Relaxed surfaces of Zr5Sn4O15 (P-1)

Miller indices refer to the conventional cell with roughly a = 5.1 Å, b = 5.2 Å, c = 24.1 Å, alpha = 83.8°, beta = 96.1°, gamma = 90.0°. A slab's termination, or an adsorbate's site, needn't be the most stable one. Unless it was free, the lattice is the bulk crystal's, which may come from another functional.

A (001) slab with H2O added as an adsorbate (2 H, 31 O, 8 Sn and 10 Zr atoms), relaxed in r2SCAN with the first 43 atoms held:
51
Lattice="5.0879 0 0 0.0491 5.268 0 0 0 38.9158" pbc="T T F"
Sn 4.975 0.137 6.699
O 1.092 1.458 7.658
O 1.135 4.164 7.788
Sn 2.473 0.143 8.788
Sn 0.227 2.748 9.064
O 1.48 1.362 10.245
O 1.735 3.99 10.386
O 3.899 0.959 11.17
Sn 0.562 5.261 11.563
Zr 2.794 2.514 11.757
O 4.469 3.663 12.073
O 1.206 1.463 12.858
O 1.691 4.195 13.073
O 3.481 1.988 13.76
Zr 0.141 3.041 14.048
Zr 2.342 0.413 14.475
O 4.121 4.621 14.733
O 0.785 1.561 15.468
O 1.32 4.1 15.694
O 3.084 1.048 16.416
Zr 4.864 5.242 16.689
Zr 1.952 2.612 17.101
O 3.696 3.68 17.362
O 0.386 1.471 18.093
O 0.901 4.198 18.323
O 2.678 1.989 19.054
Zr 4.423 3.057 19.314
Zr 1.51 0.427 19.727
O 3.29 4.622 20
O 5.055 1.569 20.721
O 0.502 4.109 20.947
O 2.254 1.048 21.683
Zr 4.032 5.257 21.941
Zr 1.145 2.629 22.367
O 2.893 3.682 22.656
O 4.684 1.475 23.343
O 0.081 4.206 23.558
O 1.906 2.007 24.343
Zr 3.58 3.156 24.659
Sn 0.724 0.409 24.853
O 2.475 4.711 25.246
O 4.64 1.68 26.03
O 4.895 4.308 26.171
Sn 1.044 2.839 27.338
Sn 3.795 0.161 27.615
O 0.315 1.211 28.457
O 5.114 3.93 28.868
Sn 1.215 0.025 29.818
H 4.608 2.624 30.113
O 4.425 1.99 30.844
H 4.31 2.526 31.632

A (001) slab (30 O, 8 Sn and 10 Zr atoms), relaxed in r2SCAN with the first 43 atoms held:
48
Lattice="5.0879 0 0 0.0491 5.268 0 0 0 38.9158" pbc="T T F"
Sn 4.975 0.137 6.699
O 1.092 1.458 7.658
O 1.135 4.164 7.788
Sn 2.473 0.143 8.788
Sn 0.227 2.748 9.064
O 1.48 1.362 10.245
O 1.735 3.99 10.386
O 3.899 0.959 11.17
Sn 0.562 5.261 11.563
Zr 2.794 2.514 11.757
O 4.469 3.663 12.073
O 1.206 1.463 12.858
O 1.691 4.195 13.073
O 3.481 1.988 13.76
Zr 0.141 3.041 14.048
Zr 2.342 0.413 14.475
O 4.121 4.621 14.733
O 0.785 1.561 15.468
O 1.32 4.1 15.694
O 3.084 1.048 16.416
Zr 4.864 5.242 16.689
Zr 1.952 2.612 17.101
O 3.696 3.68 17.362
O 0.386 1.471 18.093
O 0.901 4.198 18.323
O 2.678 1.989 19.054
Zr 4.423 3.057 19.314
Zr 1.51 0.427 19.727
O 3.29 4.622 20
O 5.055 1.569 20.721
O 0.502 4.109 20.947
O 2.254 1.048 21.683
Zr 4.032 5.257 21.941
Zr 1.145 2.629 22.367
O 2.893 3.682 22.656
O 4.684 1.475 23.343
O 0.081 4.206 23.558
O 1.906 2.007 24.343
Zr 3.58 3.156 24.659
Sn 0.724 0.409 24.853
O 2.475 4.711 25.246
O 4.64 1.68 26.03
O 4.895 4.308 26.171
Sn 1.064 2.927 27.355
Sn 3.855 0.264 27.627
O 0.153 1.512 28.627
O 0.2 4.218 28.757
Sn 1.354 0.272 29.716
